Relaxed point defects in Hf4ZrC5 (I4/m)

Each is one defect in a periodic cell, named by the atoms that it adds and removes. Nearby atoms may have rearranged, and its site needn't be the most stable one. Unless it was free, the lattice is the bulk crystal's, which may come from another functional.

Cu in place of one Hf atom (C40CuHf31Zr8, net moment 0.9 μB), relaxed in r2SCAN:
80
Lattice="-7.3598 7.3598 0 7.3598 0 9.3088 14.7197 14.7197 18.6176" pbc="T T T"
C -1.444 4.418 2.319
Hf -5.154 8.119 2.31
Hf 1.473 2.944 4.659
C 0.746 5.144 4.661
C -2.218 6.62 4.656
Hf -2.938 8.834 4.659
C 4.419 1.457 6.981
Zr 3.686 3.682 6.98
Hf 0.74 5.157 6.982
C 2.945 5.899 6.982
C 0.008 7.376 6.993
Hf 2.206 8.119 7.001
Hf -0.718 9.578 6.999
C -1.444 11.778 6.992
C 6.578 2.214 9.31
C 3.676 3.688 9.31
Hf 5.922 4.403 9.31
Hf 2.953 5.887 9.31
C 5.143 6.619 9.31
Zr 0.02 7.4 9.31
Zr 7.356 7.362 9.31
C 2.236 8.07 9.31
Hf 4.394 8.846 9.31
Cu 1.473 10.305 9.31
C 0.738 12.528 9.31
Hf 8.107 5.131 11.621
Hf 5.154 6.623 11.635
C 7.359 7.365 11.638
C 4.412 8.825 11.627
Hf 6.621 9.57 11.639
Zr 3.661 11.034 11.617
C 5.908 11.787 11.639
C 2.938 13.249 11.627
Hf 2.212 15.455 11.639
C 8.82 2.94 11.683
Hf 10.303 5.893 13.968
Zr 7.364 7.36 13.961
C 9.582 8.099 13.96
C 6.617 9.584 13.959
Hf 8.833 10.303 13.961
C 3.687 11.04 13.967
Hf 5.889 11.778 13.959
C 8.106 12.504 13.959
C 5.142 13.98 13.964
Zr 7.364 14.719 13.968
Hf 4.422 16.193 13.961
C 8.82 10.3 16.246
Hf 12.514 6.623 16.294
C 11.771 8.825 16.302
Zr 11.021 11.034 16.312
Hf 8.107 12.491 16.307
C 10.298 13.249 16.302
C 7.359 14.725 16.291
Hf 9.572 15.455 16.289
Hf 6.621 16.93 16.29
C 5.908 19.147 16.29
C 13.99 9.575 18.619
C 11.093 11.054 18.619
Hf 13.259 11.79 18.619
Hf 10.295 13.219 18.619
C 12.503 13.982 18.619
C 9.59 15.467 18.619
Hf 11.775 16.183 18.619
Hf 8.833 17.663 18.619
C 8.1 19.857 18.619
C 16.181 10.3 20.948
Hf 15.46 12.517 20.947
Hf 12.514 13.983 20.943
C 14.727 14.736 20.936
C 11.779 16.177 20.948
Hf 14.002 16.937 20.93
Zr 11.046 18.402 20.949
C 10.305 20.619 20.947
Hf 17.663 13.252 23.27
C 16.942 15.459 23.278
C 13.977 16.944 23.279
C 11.047 18.4 23.27
Hf 13.249 19.138 23.279
Hf 19.874 13.983 25.603
C 16.181 17.66 25.598

Cu in place of one Zr atom (C40CuHf32Zr7, net moment 0.8 μB), relaxed in r2SCAN:
80
Lattice="-7.3598 7.3598 0 7.3598 0 9.3088 14.7197 14.7197 18.6176" pbc="T T T"
C -1.459 4.426 2.329
Hf -5.167 8.094 2.305
Hf 1.472 2.945 4.658
C 0.742 5.138 4.654
C -2.22 6.622 4.654
Zr 0.003 7.362 4.664
Hf -2.94 8.831 4.653
C 4.437 1.456 6.994
Zr 3.683 3.682 6.986
Hf 0.735 5.171 7.006
C 2.93 5.908 6.994
C 0.003 7.362 6.973
Hf 2.193 8.094 7.006
Hf -0.729 9.552 7.007
C -1.459 11.786 6.982
C 6.615 2.25 9.31
C 3.683 3.682 9.31
Hf 5.883 4.424 9.31
Hf 2.911 5.907 9.31
C 5.148 6.613 9.31
Cu 0.003 7.361 9.31
C 2.252 8.11 9.31
Hf 4.425 8.841 9.31
Hf 1.458 10.27 9.31
C 0.752 12.506 9.31
C 8.817 2.928 11.626
Hf 8.101 5.149 11.64
Hf 5.15 6.624 11.64
C 7.363 7.362 11.644
C 4.428 8.824 11.638
Hf 6.625 9.574 11.64
Zr 3.683 11.042 11.634
C 5.909 11.795 11.626
C 2.938 13.259 11.638
Hf 2.216 15.459 11.64
Hf 10.306 5.892 13.962
C 9.586 8.101 13.963
C 6.624 9.585 13.963
Hf 8.832 10.305 13.962
C 3.683 11.041 13.964
Hf 5.894 11.778 13.967
C 8.102 12.498 13.966
C 5.14 13.982 13.966
Hf 4.42 16.191 13.967
Hf 12.51 6.624 16.289
C 11.788 8.824 16.291
C 8.817 10.288 16.303
Zr 11.043 11.042 16.294
Hf 8.101 12.509 16.289
C 10.298 13.259 16.291
C 7.363 14.721 16.285
Hf 9.576 15.459 16.289
Hf 6.625 16.934 16.289
C 5.909 19.155 16.303
C 13.975 9.577 18.619
C 11.043 11.042 18.619
Hf 13.268 11.813 18.619
Hf 10.301 13.242 18.619
C 12.475 13.974 18.619
Zr 7.363 14.721 18.619
C 9.578 15.47 18.619
Hf 11.815 16.176 18.619
Hf 8.843 17.659 18.619
C 8.111 19.833 18.619
C 16.185 10.297 20.946
Hf 15.455 12.531 20.922
Hf 12.533 13.989 20.922
C 11.797 16.175 20.935
Hf 13.991 16.912 20.922
Zr 11.043 18.401 20.943
C 10.289 20.627 20.935
C 14.723 14.721 20.956
Hf 17.666 13.252 23.276
Zr 14.723 14.722 23.264
C 16.946 15.461 23.275
C 13.983 16.945 23.275
C 11.043 18.401 23.273
Hf 13.254 19.138 23.271
Hf 19.893 13.989 25.624
C 16.185 17.657 25.6

Cu in place of one C atom (C39CuHf32Zr8), relaxed in r2SCAN:
80
Lattice="-7.3598 7.3598 0 7.3598 0 9.3088 14.7197 14.7197 18.6176" pbc="T T T"
C -1.454 4.422 2.324
Hf -5.135 8.077 2.351
Hf 1.473 2.921 4.674
C 3.685 3.683 4.663
C 0.741 5.139 4.658
C -2.225 6.617 4.665
Zr -0.002 7.384 4.675
Hf -2.942 8.831 4.654
C 4.422 1.46 6.979
Zr 3.658 3.664 6.959
Hf 0.738 5.151 6.995
C 2.932 5.904 6.979
C -0.004 7.353 6.98
Hf 2.225 8.077 6.958
Hf -0.735 9.583 6.991
C -1.454 11.781 6.985
C 6.623 2.22 9.309
Hf 5.713 4.367 9.309
Hf 2.928 5.886 9.309
C 5.133 6.615 9.309
C 2.225 8.094 9.309
Hf 4.418 8.829 9.309
Hf 1.527 10.127 9.309
Cu 0.74 12.493 9.309
C 8.819 2.945 11.633
Hf 5.163 6.619 11.628
C 7.361 7.352 11.635
C 4.421 8.818 11.638
Zr 3.667 11.044 11.627
C 5.907 11.777 11.639
C 2.933 13.262 11.634
Hf 2.206 15.445 11.628
Hf 6.607 9.589 11.659
Hf 8.097 5.153 11.822
Hf 8.833 10.28 13.943
Hf 5.866 11.776 13.943
Hf 10.324 5.892 13.984
C 9.579 8.106 13.974
C 6.62 9.578 13.953
C 8.101 12.499 13.96
C 5.135 13.977 13.952
Hf 4.418 16.191 13.963
Hf 8.097 12.513 16.104
Hf 12.523 6.619 16.298
C 11.781 8.818 16.288
C 8.819 10.305 16.294
Zr 11.026 11.044 16.3
C 10.293 13.262 16.293
C 7.361 14.712 16.291
Hf 9.566 15.445 16.298
Hf 6.607 16.949 16.267
C 5.907 19.137 16.288
Zr 14.669 7.523 18.618
C 13.977 9.582 18.618
C 11.043 11.043 18.618
Hf 13.262 11.781 18.618
Hf 10.471 13.307 18.618
C 12.506 13.981 18.618
C 9.58 15.465 18.618
Hf 11.779 16.191 18.618
Hf 8.828 17.675 18.618
C 11.033 18.397 18.618
C 8.101 19.858 18.618
Zr 7.364 22.065 18.618
C 16.182 10.304 20.948
Hf 15.457 12.51 20.931
C 14.715 14.713 20.947
C 11.781 16.179 20.947
Hf 13.985 16.943 20.935
C 10.292 20.624 20.948
Hf 12.531 13.997 20.968
Zr 11.018 18.384 20.968
Hf 17.684 13.252 23.251
Zr 14.717 14.744 23.251
C 16.939 15.466 23.261
C 13.98 16.937 23.282
C 11.044 18.402 23.263
Hf 13.226 19.136 23.293
Hf 19.891 13.997 25.577
C 16.182 17.664 25.596

Mg in place of one Hf atom (C40Hf31MgZr8), relaxed in r2SCAN:
80
Lattice="-7.3598 7.3598 0 7.3598 0 9.3088 14.7197 14.7197 18.6176" pbc="T T T"
C -1.447 4.42 2.321
Hf -5.152 8.117 2.312
Hf 1.473 2.943 4.654
C 0.746 5.146 4.662
C -2.218 6.62 4.656
Hf -2.938 8.835 4.659
C 4.417 1.455 6.978
Zr 3.684 3.682 6.982
Hf 0.741 5.154 6.983
C 2.947 5.897 6.977
C 0.005 7.372 6.99
Hf 2.208 8.117 6.999
Hf -0.718 9.576 6.998
C -1.447 11.78 6.99
C 6.564 2.207 9.31
Hf 5.915 4.405 9.31
Hf 2.95 5.893 9.31
C 5.143 6.619 9.31
Zr 0.018 7.388 9.31
Zr 7.359 7.359 9.31
C 2.242 8.046 9.31
Hf 4.401 8.845 9.31
Mg 1.474 10.303 9.31
C 0.731 12.554 9.31
Hf 8.105 5.134 11.621
Hf 5.154 6.623 11.635
C 7.357 7.368 11.642
C 4.415 8.822 11.63
Hf 6.623 9.571 11.637
Zr 3.663 11.036 11.619
C 5.91 11.789 11.642
C 2.94 13.254 11.63
Hf 2.212 15.458 11.637
C 8.822 2.94 11.702
Hf 10.302 5.892 13.968
Zr 7.365 7.36 13.961
C 9.582 8.097 13.959
C 6.616 9.584 13.958
Hf 8.833 10.303 13.966
C 3.689 11.04 13.968
Hf 5.89 11.777 13.959
C 8.106 12.506 13.958
C 5.142 13.98 13.964
Zr 7.365 14.719 13.968
Hf 4.422 16.194 13.961
C 8.822 10.3 16.227
Hf 12.514 6.623 16.293
C 11.775 8.822 16.299
Zr 11.023 11.036 16.31
Hf 8.105 12.494 16.308
C 10.3 13.254 16.299
C 7.357 14.728 16.287
Hf 9.572 15.458 16.291
Hf 6.623 16.931 16.292
C 5.91 19.148 16.287
C 13.983 9.587 18.619
C 11.105 11.058 18.619
Hf 13.252 11.786 18.619
Hf 10.293 13.231 18.619
C 12.503 13.981 18.619
C 9.579 15.462 18.619
Hf 11.782 16.188 18.619
Hf 8.834 17.664 18.619
C 11.042 18.396 18.619
C 8.11 19.861 18.619
C 16.182 10.301 20.938
Hf 15.461 12.514 20.945
Hf 12.514 13.983 20.944
C 14.725 14.732 20.939
Hf 14.001 16.936 20.93
Zr 11.044 18.402 20.946
C 11.777 16.175 20.951
C 10.307 20.616 20.951
Hf 17.662 13.252 23.27
C 16.942 15.456 23.279
C 13.975 16.944 23.28
C 11.049 18.399 23.269
Hf 13.25 19.137 23.278
Hf 19.873 13.983 25.603
C 16.182 17.66 25.609

Mg in place of one Zr atom (C40Hf32MgZr7), relaxed in r2SCAN:
80
Lattice="-7.3598 7.3598 0 7.3598 0 9.3088 14.7197 14.7197 18.6176" pbc="T T T"
C -1.461 4.429 2.333
Hf -5.167 8.094 2.308
Hf 1.471 2.945 4.659
C 0.742 5.136 4.651
C -2.223 6.622 4.651
Zr 0.003 7.362 4.663
Hf -2.94 8.83 4.652
C 0.003 7.362 6.938
C 4.434 1.458 6.991
Zr 3.683 3.682 6.985
Hf 0.736 5.172 7.003
C 2.932 5.905 6.991
Hf 2.192 8.095 7.003
Hf -0.73 9.551 7.003
C -1.461 11.788 6.978
C 6.61 2.266 9.31
C 3.683 3.682 9.31
Hf 5.888 4.415 9.31
Hf 2.92 5.906 9.31
C 5.142 6.624 9.31
Mg 0.003 7.361 9.31
C 2.268 8.114 9.31
Hf 4.417 8.836 9.31
Hf 1.458 10.279 9.31
C 0.74 12.5 9.31
C 8.819 2.931 11.629
Hf 8.101 5.151 11.637
Hf 5.152 6.624 11.637
C 7.363 7.362 11.63
C 4.43 8.826 11.641
Hf 6.625 9.572 11.637
Zr 3.683 11.042 11.635
C 5.906 11.792 11.629
C 2.936 13.257 11.641
Hf 2.214 15.459 11.637
Hf 10.306 5.894 13.961
C 9.589 8.101 13.96
C 6.624 9.588 13.96
Hf 8.831 10.305 13.961
C 3.683 11.041 13.964
Hf 5.895 11.778 13.968
C 8.102 12.495 13.969
C 5.137 13.982 13.969
Hf 4.42 16.189 13.968
Hf 12.512 6.624 16.292
C 11.79 8.826 16.287
C 8.819 10.291 16.3
Zr 11.043 11.042 16.294
Hf 8.101 12.511 16.292
C 10.296 13.257 16.287
C 7.363 14.721 16.299
Hf 9.574 15.459 16.292
Hf 6.625 16.932 16.292
C 5.906 19.152 16.3
C 13.986 9.583 18.619
C 11.043 11.041 18.619
Hf 13.268 11.804 18.619
Hf 10.309 13.247 18.619
C 12.458 13.969 18.619
Zr 7.363 14.721 18.619
C 9.584 15.459 18.619
Hf 11.805 16.177 18.619
Hf 8.838 17.668 18.619
C 8.116 19.817 18.619
Hf 15.456 12.532 20.926
Hf 12.533 13.988 20.926
C 11.794 16.178 20.938
Hf 13.99 16.911 20.926
Zr 11.043 18.401 20.944
C 10.292 20.625 20.938
C 16.187 10.295 20.95
C 14.723 14.721 20.991
Hf 17.666 13.253 23.277
Zr 14.723 14.721 23.265
C 16.949 15.461 23.277
C 13.984 16.947 23.277
C 11.043 18.401 23.273
Hf 13.255 19.138 23.27
Hf 19.893 13.988 25.621
C 16.187 17.654 25.596

Mg in place of one C atom (C39Hf32MgZr8), relaxed in r2SCAN:
80
Lattice="-7.3598 7.3598 0 7.3598 0 9.3088 14.7197 14.7197 18.6176" pbc="T T T"
C -1.446 4.425 2.321
Hf -5.126 8.073 2.359
Hf 1.478 2.916 4.682
C 3.688 3.684 4.665
C 0.745 5.141 4.681
C -2.221 6.62 4.667
Zr -0.001 7.393 4.683
Hf -2.938 8.833 4.655
C 4.425 1.461 6.98
Zr 3.656 3.661 6.953
Hf 0.74 5.152 7
C 2.937 5.906 6.979
C -0.001 7.357 6.98
Hf 2.234 8.073 6.952
Hf -0.729 9.59 6.997
C -1.446 11.785 6.99
C 6.631 2.23 9.31
Hf 5.648 4.348 9.31
Hf 2.924 5.884 9.31
C 5.141 6.612 9.31
C 2.237 8.076 9.31
Hf 4.423 8.831 9.31
Hf 1.554 10.063 9.31
Mg 0.733 12.491 9.31
C 8.82 2.951 11.629
Hf 5.171 6.617 11.626
C 7.366 7.349 11.634
C 4.425 8.82 11.64
Zr 3.665 11.048 11.624
C 5.909 11.779 11.641
C 2.932 13.261 11.632
Hf 2.207 15.442 11.626
Hf 6.605 9.597 11.668
Hf 8.101 5.155 11.892
Hf 8.838 10.276 13.938
Hf 5.862 11.776 13.937
C 8.105 12.501 13.939
Hf 10.335 5.895 13.992
C 9.584 8.108 13.976
C 6.623 9.58 13.954
C 5.139 13.98 13.953
Hf 4.421 16.193 13.964
Hf 8.101 12.515 16.037
Hf 12.531 6.617 16.303
C 11.785 8.82 16.289
C 8.82 10.311 16.299
Zr 11.025 11.048 16.305
C 10.292 13.261 16.297
C 7.366 14.709 16.295
Hf 9.567 15.442 16.303
Hf 6.605 16.956 16.261
C 5.909 19.139 16.288
Zr 14.653 7.587 18.619
C 13.972 9.603 18.619
C 11.04 11.048 18.619
Hf 13.27 11.786 18.619
Hf 10.534 13.328 18.619
C 12.527 13.991 18.619
C 9.582 15.462 18.619
Hf 11.782 16.192 18.619
Hf 8.828 17.682 18.619
C 11.016 18.391 18.619
C 8.104 19.86 18.619
Zr 7.37 22.061 18.619
Hf 15.46 12.512 20.929
C 14.719 14.716 20.949
C 11.785 16.181 20.949
Hf 13.991 16.95 20.932
C 16.185 10.304 20.95
Hf 12.54 14.004 20.975
Zr 11.015 18.38 20.976
C 10.297 20.626 20.95
Hf 17.694 13.255 23.246
Zr 14.719 14.752 23.246
C 16.943 15.468 23.262
C 13.983 16.94 23.284
C 11.047 18.404 23.264
Hf 13.222 19.136 23.3
Hf 19.9 14.004 25.571
C 16.185 17.664 25.596

Bi in place of one Hf atom (BiC40Hf31Zr8), relaxed in r2SCAN:
80
Lattice="-7.3598 7.3598 0 7.3598 0 9.3088 14.7197 14.7197 18.6176" pbc="T T T"
C -1.453 4.421 2.327
Hf -5.143 8.084 2.347
Hf 1.474 2.944 4.672
C 0.743 5.146 4.66
C -2.218 6.62 4.656
Hf -2.94 8.83 4.656
C 4.419 1.459 6.976
Zr 3.682 3.68 6.98
Hf 0.742 5.153 6.981
C 2.943 5.898 6.976
C 0.006 7.367 6.986
Hf 2.217 8.084 6.964
Hf -0.751 9.568 6.964
C -1.453 11.781 6.984
C 6.536 2.2 9.31
C 3.68 3.683 9.31
Hf 5.873 4.428 9.31
Hf 2.949 5.876 9.31
C 5.144 6.619 9.31
C 2.257 8.02 9.31
Hf 4.441 8.822 9.31
Bi 1.475 10.303 9.31
C 0.719 12.578 9.31
Hf 5.154 6.623 11.641
C 7.362 7.365 11.643
C 4.421 8.822 11.634
Hf 6.625 9.572 11.639
Zr 3.695 11.044 11.649
C 5.908 11.784 11.644
C 2.94 13.259 11.634
Hf 2.211 15.46 11.639
C 8.819 2.941 11.729
Hf 8.096 5.168 11.656
Hf 8.834 10.304 13.947
Hf 10.307 5.89 13.965
Zr 7.36 7.362 13.963
C 9.585 8.097 13.96
C 6.617 9.581 13.959
C 3.688 11.043 13.968
Hf 5.891 11.782 13.961
C 8.103 12.506 13.96
C 5.142 13.98 13.964
Zr 7.36 14.722 13.965
Hf 4.42 16.189 13.964
C 8.819 10.3 16.199
Hf 12.514 6.623 16.288
C 11.781 8.822 16.294
Zr 11.055 11.044 16.28
Hf 8.096 12.527 16.272
C 10.3 13.259 16.295
C 7.362 14.725 16.285
Hf 9.571 15.46 16.289
Hf 6.625 16.932 16.289
C 5.908 19.144 16.285
Zr 14.719 7.374 18.619
C 13.987 9.579 18.619
C 11.133 11.069 18.619
Hf 13.267 11.785 18.619
Hf 10.316 13.271 18.619
C 12.504 13.981 18.619
Zr 14.716 14.711 18.619
C 9.584 15.464 18.619
Hf 11.767 16.187 18.619
Hf 8.833 17.664 18.619
C 8.104 19.86 18.619
C 16.182 10.3 20.942
Hf 15.461 12.512 20.947
Hf 12.514 13.984 20.949
C 14.725 14.727 20.943
Zr 11.042 18.4 20.948
C 11.779 16.179 20.953
Hf 13.969 16.928 20.965
C 10.303 20.618 20.953
Hf 17.667 13.25 23.273
C 16.945 15.457 23.278
C 13.977 16.941 23.278
C 11.048 18.403 23.27
Hf 13.251 19.142 23.276
Hf 19.874 13.984 25.597
C 16.182 17.66 25.605

Bi in place of one Zr atom (BiC40Hf32Zr7), relaxed in r2SCAN:
80
Lattice="-7.3598 7.3598 0 7.3598 0 9.3088 14.7197 14.7197 18.6176" pbc="T T T"
Bi 0 0 0
C -3.68 3.68 0
C -1.46 4.425 2.334
Hf -5.134 8.102 2.342
Hf 1.474 2.941 4.655
C 3.68 3.68 4.654
C 0.742 5.136 4.652
C -2.224 6.618 4.652
Hf -2.941 8.833 4.654
C 0 7.36 6.914
C 4.424 1.457 6.985
Zr 3.68 3.68 6.979
Hf 0.742 5.134 6.967
C 2.936 5.903 6.985
Hf 2.226 8.102 6.967
Hf -0.742 9.585 6.967
C -1.46 11.784 6.975
C 6.597 2.289 9.309
Hf 5.885 4.43 9.309
Hf 2.957 5.881 9.309
C 5.142 6.617 9.309
Zr 7.36 7.36 9.309
C 2.289 8.123 9.309
Hf 4.43 8.835 9.309
Hf 1.478 10.317 9.309
C 3.68 11.04 9.309
C 0.743 12.502 9.309
C 8.816 2.936 11.633
Hf 8.097 5.151 11.638
Hf 5.151 6.623 11.638
C 7.36 7.36 11.636
C 4.425 8.819 11.643
Hf 6.623 9.568 11.638
Zr 3.68 11.04 11.639
C 5.903 11.784 11.633
C 2.935 13.26 11.643
Hf 2.209 15.456 11.638
Hf 10.301 5.886 13.963
Zr 7.36 7.36 13.954
C 9.584 8.102 13.961
C 6.618 9.584 13.961
Hf 8.833 10.301 13.963
C 11.04 11.04 13.963
Hf 5.886 11.779 13.964
C 8.102 12.495 13.965
C 5.136 13.978 13.965
Zr 7.36 14.72 13.973
Hf 4.419 16.193 13.964
Hf 12.511 6.623 16.288
C 11.784 8.819 16.284
C 8.816 10.296 16.294
Zr 11.04 11.04 16.288
Hf 8.097 12.511 16.288
C 10.295 13.26 16.284
C 7.36 14.72 16.29
Hf 9.568 15.456 16.288
Hf 6.623 16.928 16.288
C 5.903 19.144 16.294
C 13.977 9.577 18.618
Hf 13.241 11.762 18.618
Hf 10.29 13.245 18.618
C 12.431 13.957 18.618
C 9.577 15.463 18.618
Hf 11.762 16.198 18.618
Hf 8.835 17.65 18.618
C 8.123 19.791 18.618
C 11.784 16.176 20.941
Zr 11.04 18.4 20.948
C 10.296 20.623 20.941
C 16.179 10.295 20.951
Hf 15.462 12.494 20.959
Hf 12.494 13.978 20.959
C 14.72 14.72 21.013
Hf 13.978 16.945 20.959
Hf 17.66 13.246 23.273
C 16.944 15.462 23.274
C 13.978 16.944 23.274
Hf 13.246 19.139 23.271
Hf 19.854 13.978 25.585
C 16.179 17.655 25.593

Bi in place of one C atom (BiC39Hf32Zr8), relaxed in r2SCAN:
80
Lattice="-7.3598 7.3598 0 7.3598 0 9.3088 14.7197 14.7197 18.6176" pbc="T T T"
C -1.479 4.414 2.357
Hf -5.134 8.08 2.363
Hf 1.481 2.918 4.674
C 0.745 5.14 4.723
C -2.217 6.625 4.657
Zr -0.005 7.39 4.676
Hf -2.939 8.833 4.655
C -3.677 11.038 4.656
Zr 3.663 3.669 6.95
Hf 2.225 8.08 6.948
C 4.425 1.462 6.975
Hf 0.74 5.152 6.998
C 2.937 5.901 6.979
C 0.004 7.357 6.98
Hf -0.737 9.574 6.979
C -1.479 11.774 6.954
C 6.609 2.189 9.31
Hf 5.634 4.342 9.31
Hf 2.931 5.884 9.31
C 5.107 6.63 9.31
C 2.245 8.042 9.31
Hf 4.422 8.832 9.31
Hf 1.561 10.042 9.31
Bi 0.743 12.497 9.31
Hf 5.156 6.626 11.642
C 4.425 8.82 11.645
Zr 3.679 11.041 11.639
C 5.907 11.784 11.64
Hf 2.215 15.457 11.643
C 8.831 2.916 11.666
C 7.354 7.383 11.666
Hf 6.613 9.59 11.671
C 2.965 13.273 11.665
Hf 8.099 5.156 11.914
Hf 8.841 10.278 13.946
Hf 5.864 11.772 13.944
C 8.104 12.5 13.897
Hf 10.332 5.899 13.984
C 9.588 8.103 13.966
C 6.618 9.583 13.962
C 5.143 13.985 13.963
Hf 4.421 16.193 13.965
C 3.683 18.398 13.964
Hf 8.099 12.516 16.015
Hf 12.515 6.626 16.286
C 11.785 8.82 16.284
C 8.831 10.276 16.263
Zr 11.039 11.041 16.289
C 10.325 13.273 16.263
C 7.354 14.743 16.263
Hf 9.575 15.457 16.286
Hf 6.613 16.95 16.258
C 5.907 19.144 16.289
Zr 14.644 7.606 18.618
C 13.965 9.639 18.619
C 11.079 11.028 18.619
Hf 13.263 11.786 18.619
Hf 10.555 13.341 18.619
C 12.562 14 18.619
C 9.599 15.495 18.619
Hf 11.784 16.195 18.619
Hf 8.829 17.676 18.619
C 10.984 18.384 18.619
C 8.104 19.86 18.619
Zr 7.369 22.068 18.619
C 16.18 10.304 20.949
Hf 15.46 12.512 20.931
C 14.723 14.717 20.949
Hf 13.982 16.934 20.95
C 10.297 20.621 20.949
Hf 12.533 13.996 20.979
C 11.784 16.182 20.954
Zr 11.023 18.389 20.979
Hf 17.692 13.259 23.254
Zr 14.715 14.749 23.253
C 16.948 15.462 23.272
C 13.977 16.943 23.276
Hf 13.224 19.132 23.293
Hf 19.893 13.996 25.567
C 16.18 17.664 25.598

Sc in place of one Hf atom (C40Hf31ScZr8), relaxed in r2SCAN:
80
Lattice="-7.3598 7.3598 0 7.3598 0 9.3088 14.7197 14.7197 18.6176" pbc="T T T"
C -3.677 3.679 0.001
C -1.454 4.422 2.327
Hf -5.149 8.107 2.322
Hf 1.473 2.943 4.657
C 0.745 5.143 4.658
C -2.218 6.62 4.655
Hf -2.938 8.833 4.657
C 4.422 1.459 6.981
Zr 3.684 3.681 6.983
Hf 0.742 5.154 6.983
C 2.944 5.9 6.981
C 0.004 7.364 6.984
Hf 2.211 8.107 6.989
Hf -0.728 9.573 6.989
C -1.454 11.782 6.984
C 6.598 2.215 9.31
Hf 5.902 4.414 9.31
Hf 2.948 5.89 9.31
C 5.142 6.62 9.31
Zr 0.009 7.372 9.31
C 2.232 8.079 9.31
Hf 4.413 8.837 9.31
Sc 1.474 10.303 9.31
C 0.738 12.523 9.31
Hf 8.103 5.145 11.631
Hf 5.154 6.623 11.636
C 7.361 7.364 11.639
C 4.422 8.821 11.636
Hf 6.624 9.571 11.637
Zr 3.676 11.04 11.63
C 5.906 11.785 11.639
C 2.941 13.26 11.636
Hf 2.212 15.458 11.637
C 8.822 2.941 11.664
Hf 10.304 5.891 13.965
Zr 7.364 7.361 13.963
C 9.583 8.1 13.962
C 6.619 9.583 13.962
Hf 8.833 10.303 13.963
C 3.685 11.041 13.966
Hf 5.892 11.779 13.963
C 8.104 12.503 13.962
C 5.142 13.98 13.964
Hf 4.421 16.193 13.963
Hf 12.514 6.623 16.293
C 11.782 8.821 16.293
C 8.822 10.3 16.265
Zr 11.036 11.04 16.298
Hf 8.103 12.505 16.298
C 10.301 13.26 16.293
C 7.361 14.724 16.29
Hf 9.572 15.458 16.292
Hf 6.624 16.931 16.292
C 5.906 19.145 16.29
Zr 14.721 7.363 18.619
C 13.982 9.584 18.619
C 11.068 11.049 18.619
Hf 13.254 11.783 18.619
Hf 10.3 13.243 18.619
C 12.502 13.98 18.619
C 9.582 15.462 18.619
Hf 11.78 16.19 18.619
Hf 8.834 17.664 18.619
C 8.106 19.861 18.619
C 16.182 10.301 20.943
Hf 15.461 12.513 20.945
Hf 12.514 13.984 20.945
C 14.723 14.724 20.945
C 11.782 16.178 20.948
Hf 13.991 16.933 20.94
Zr 11.044 18.401 20.946
C 10.304 20.62 20.948
Hf 17.664 13.251 23.272
Zr 14.724 14.721 23.274
C 16.943 15.46 23.275
C 13.979 16.943 23.276
C 11.045 18.401 23.271
Hf 13.251 19.138 23.275
Hf 19.873 13.984 25.602
C 16.182 17.66 25.603

Sc in place of one Zr atom (C40Hf32ScZr7), relaxed in r2SCAN:
80
Lattice="-7.3598 7.3598 0 7.3598 0 9.3088 14.7197 14.7197 18.6176" pbc="T T T"
C -1.458 4.424 2.329
Hf -5.156 8.097 2.319
Hf 1.473 2.944 4.656
C 0.744 5.139 4.654
C -2.219 6.621 4.654
Zr 0.003 7.362 4.659
Hf -2.939 8.831 4.655
C 4.427 1.46 6.985
Zr 3.683 3.682 6.984
Hf 0.739 5.161 6.992
C 2.939 5.903 6.985
C 0.003 7.362 6.973
Hf 2.203 8.097 6.992
Hf -0.733 9.562 6.992
C -1.458 11.784 6.982
C 6.619 2.233 9.31
C 3.683 3.682 9.31
Hf 5.891 4.418 9.31
Hf 2.934 5.898 9.31
C 5.141 6.622 9.31
Sc 0.003 7.362 9.31
C 2.234 8.105 9.31
Hf 4.419 8.834 9.31
Hf 1.467 10.292 9.31
C 0.743 12.5 9.31
C 8.821 2.938 11.635
Hf 8.101 5.151 11.636
Hf 5.153 6.624 11.636
C 7.363 7.362 11.636
C 4.426 8.822 11.638
Hf 6.625 9.572 11.636
Zr 3.683 11.042 11.635
C 5.905 11.785 11.635
C 2.94 13.261 11.638
Hf 2.213 15.459 11.636
Hf 10.305 5.892 13.964
C 9.585 8.102 13.963
C 6.622 9.584 13.963
Hf 8.832 10.304 13.964
C 3.683 11.041 13.964
Hf 5.893 11.779 13.965
C 8.103 12.499 13.965
C 5.14 13.981 13.965
Hf 4.421 16.191 13.965
Hf 12.513 6.624 16.292
C 11.786 8.822 16.291
C 8.821 10.298 16.293
Zr 11.043 11.042 16.293
Hf 8.101 12.511 16.292
C 10.3 13.261 16.291
C 7.363 14.721 16.293
Hf 9.573 15.459 16.292
Hf 6.625 16.932 16.292
C 5.905 19.145 16.293
C 13.983 9.583 18.619
C 11.043 11.041 18.619
Hf 13.259 11.791 18.619
Hf 10.307 13.249 18.619
C 12.492 13.978 18.619
Zr 7.363 14.721 18.619
C 9.585 15.461 18.619
Hf 11.792 16.185 18.619
Hf 8.835 17.666 18.619
C 8.107 19.85 18.619
C 16.183 10.299 20.947
Hf 15.458 12.521 20.937
Hf 12.523 13.986 20.937
C 11.787 16.18 20.944
Hf 13.987 16.922 20.937
Zr 11.043 18.401 20.944
C 10.299 20.623 20.944
C 14.723 14.721 20.956
Hf 17.665 13.252 23.274
Zr 14.723 14.721 23.27
C 16.945 15.462 23.274
C 13.982 16.944 23.274
C 11.043 18.401 23.273
Hf 13.253 19.139 23.272
Hf 19.882 13.986 25.61
C 16.183 17.659 25.599
